Relaxed structures from a DFT study of BH3 adsorbed on bare C54-TiSi2(001)

They can include metastable forms and reference structures, such as a clean host or a free molecule. Learned potentials proposed many of the starting structures, and made any amorphous part.

A slab (64 Si and 32 Ti atoms), relaxed in optB88-vdW with the first 48 atoms held:
96
Lattice="12.6778 0 0 -1.7814 12.6219 0 0 0 23.2392" pbc="T T F"
Si 5.014 0.257 5.052
Ti 2.265 0.789 5.052
Si 12.195 1.321 5.052
Si 9.545 1.835 5.052
Ti 6.797 2.366 5.052
Si 4.05 2.899 5.052
Si 1.398 3.412 5.052
Ti 11.329 3.945 5.052
Si 8.581 4.476 5.052
Si 5.93 4.99 5.052
Ti 3.183 5.522 5.052
Si 0.434 6.054 5.052
Si 10.462 6.568 5.052
Ti 7.714 7.1 5.052
Si 4.966 7.632 5.052
Si 2.316 8.146 5.052
Ti -0.433 8.677 5.052
Si 9.498 9.21 5.052
Si 6.847 9.723 5.052
Ti 4.099 10.256 5.052
Si 1.351 10.787 5.052
Si -1.299 11.3 5.052
Ti 8.631 11.833 5.052
Si 5.883 12.365 5.052
Ti 0 0 7.201
Si 9.93 0.532 7.201
Si 7.279 1.046 7.201
Ti 4.532 1.578 7.201
Si 1.783 2.11 7.201
Si 11.811 2.623 7.201
Ti 9.063 3.156 7.201
Si 6.315 3.688 7.201
Si 3.665 4.201 7.201
Ti 0.916 4.733 7.201
Si 10.847 5.265 7.201
Si 8.196 5.779 7.201
Ti 5.448 6.311 7.201
Si 2.701 6.843 7.201
Si 0.049 7.357 7.201
Ti 9.98 7.889 7.201
Si 7.231 8.421 7.201
Si 4.581 8.934 7.201
Ti 1.834 9.466 7.201
Si -0.914 9.999 7.201
Si 9.113 10.512 7.201
Ti 6.364 11.045 7.201
Si 3.617 11.576 7.201
Si 0.966 12.089 7.201
Si 3.7 0.495 9.342
Si 0.807 1.114 9.292
Si 8.156 2.093 9.332
Si -0.062 3.794 9.332
Si 4.536 5.264 9.341
Si 1.844 5.743 9.346
Ti 11.769 6.329 9.332
Si 6.38 7.368 9.343
Si 0.897 8.432 9.324
Ti 8.197 9.456 9.348
Si 5.44 10.004 9.344
Ti 10.876 1.561 9.429
Si 5.417 2.599 9.398
Ti 2.705 3.136 9.422
Si 9.96 4.211 9.376
Ti 7.239 4.729 9.402
Si 9.039 6.884 9.415
Ti 3.638 7.891 9.379
Si 10.948 8.9 9.398
Si 2.758 10.49 9.365
Si 9.937 11.539 9.389
Si 7.389 12.025 9.404
Ti 4.579 12.617 9.43
Ti 0.005 11.088 9.483
Si 2.249 0.951 11.226
Ti 8.549 0.738 11.429
Ti 0.258 2.538 11.433
Ti 1.498 7.106 11.429
Si 12.234 0.084 11.512
Si 5.614 1.439 11.546
Si 10.179 2.959 11.494
Si 7.674 3.161 11.475
Ti 5.112 4.036 11.474
Si 2.242 4.567 11.474
Ti 9.499 5.522 11.495
Si 6.808 6.224 11.471
Si 4.175 6.46 11.453
Ti 5.826 8.657 11.477
Si 3.158 9.32 11.501
Si 0.564 9.472 11.508
Ti 10.423 10.137 11.546
Si 5.157 11.16 11.482
Ti 2.32 11.798 11.518
Si -0.345 5.177 11.6
Si 11.419 7.448 11.643
Si 8.491 8.261 11.618
Si 7.732 10.721 11.609
Si -0.136 11.467 12.429
